Relaxed structures from a DFT study of these cases:
- Ag in place of one Ti atom 1.3 Å below the Al-terminated Al3Ti(110) surface
- Ag in place of one Ti atom 4.0 Å below the Al-terminated Al3Ti(110) surface

They can include metastable forms, forms that only their symmetry keeps from distorting, and reference structures, such as a clean host or a free molecule. Many lattices were held, and may come from another functional. Learned potentials proposed many of the starting structures, and made any amorphous part.

A slab (1 Ag, 42 Al and 11 Ti atoms), relaxed in rev-vdW-DF2 with the first 18 atoms held:
54
Lattice="9.1961 0 0 -4.0263 7.6053 0 0 0 24.3" pbc="T T F"
Al 4.598 0 5.5
Al 6.992 1.268 5.5
Al 0.191 2.535 5.5
Al 2.585 3.803 5.5
Al 4.979 5.07 5.5
Al -1.823 6.338 5.5
Ti 0 0 6.854
Al 2.394 1.268 6.854
Ti 4.789 2.535 6.854
Al -2.013 3.803 6.854
Ti 0.381 5.07 6.854
Al 2.776 6.338 6.854
Al 4.598 0 8.209
Al 6.992 1.268 8.209
Al 0.191 2.535 8.209
Al 2.585 3.803 8.209
Al 4.979 5.07 8.209
Al -1.823 6.338 8.209
Ti 2.389 1.265 9.626
Al 4.789 2.535 9.572
Ti -2.008 3.806 9.626
Al 0.385 5.072 9.564
Al 5.166 7.603 9.564
Ti 2.776 6.338 9.667
Al 6.992 1.264 10.934
Al 0.191 2.535 10.927
Al 2.586 3.807 10.934
Al 4.976 5.072 10.934
Al -1.822 6.338 10.928
Al 0.576 7.604 10.935
Ti -0.001 0 12.252
Al 2.392 1.267 12.314
Ti 4.788 2.535 12.292
Al -2.011 3.805 12.313
Ti 0.382 5.071 12.252
Al 2.776 6.338 12.478
Al 4.565 0.01 13.639
Al 7.003 1.302 13.637
Al 0.19 2.536 13.621
Al 2.574 3.77 13.639
Al 5.013 5.061 13.638
Al -1.822 6.338 13.621
Ti 2.366 1.253 15.027
Ti -1.988 3.817 15.027
Al 0.477 5.122 15.116
Al 5.07 7.554 15.116
Al 4.787 2.535 15.159
Ag 2.774 6.337 16.211
Al 0.188 2.534 16.255
Al -1.825 6.337 16.255
Al 4.505 0.131 16.43
Al 6.933 1.415 16.428
Al 2.64 3.653 16.43
Al 5.068 4.939 16.429

A slab (1 Ag, 42 Al and 11 Ti atoms), relaxed in rev-vdW-DF2 with the first 18 atoms held:
54
Lattice="9.1961 0 0 -4.0263 7.6053 0 0 0 24.3" pbc="T T F"
Al 4.598 0 5.5
Al 6.992 1.268 5.5
Al 0.191 2.535 5.5
Al 2.585 3.803 5.5
Al 4.979 5.07 5.5
Al -1.823 6.338 5.5
Ti 0 0 6.854
Al 2.394 1.268 6.854
Ti 4.789 2.535 6.854
Al -2.013 3.803 6.854
Ti 0.381 5.07 6.854
Al 2.776 6.338 6.854
Al 4.598 0 8.209
Al 6.992 1.268 8.209
Al 0.191 2.535 8.209
Al 2.585 3.803 8.209
Al 4.979 5.07 8.209
Al -1.823 6.338 8.209
Al 0.005 0.003 9.565
Ti 2.386 1.263 9.627
Al 4.789 2.535 9.613
Ti -2.005 3.807 9.627
Al 0.375 5.068 9.566
Ti 2.775 6.338 9.67
Al 7.029 1.257 10.912
Al 2.549 3.812 10.913
Al 4.991 5.105 10.913
Al 0.559 7.57 10.913
Al 0.19 2.535 10.954
Al -1.823 6.338 10.954
Al 2.392 1.268 12.346
Al -2.013 3.804 12.346
Ti 0.393 5.077 12.287
Al 2.775 6.337 12.337
Ti 5.156 7.599 12.287
Ag 4.786 2.536 12.519
Al 7.048 1.235 13.714
Al 0.188 2.534 13.656
Al 2.523 3.836 13.715
Al 4.983 5.136 13.715
Al -1.824 6.337 13.656
Al 0.565 7.538 13.714
Ti 2.773 6.337 15.022
Ti 2.384 1.263 15.11
Ti -2.007 3.806 15.11
Al 0.001 0.001 15.21
Al 0.376 5.068 15.212
Al 4.786 2.534 15.409
Al 6.992 1.255 16.343
Al 0.188 2.534 16.317
Al 2.581 3.813 16.344
Al 4.967 5.078 16.344
Al -1.826 6.337 16.317
Al 0.578 7.596 16.343
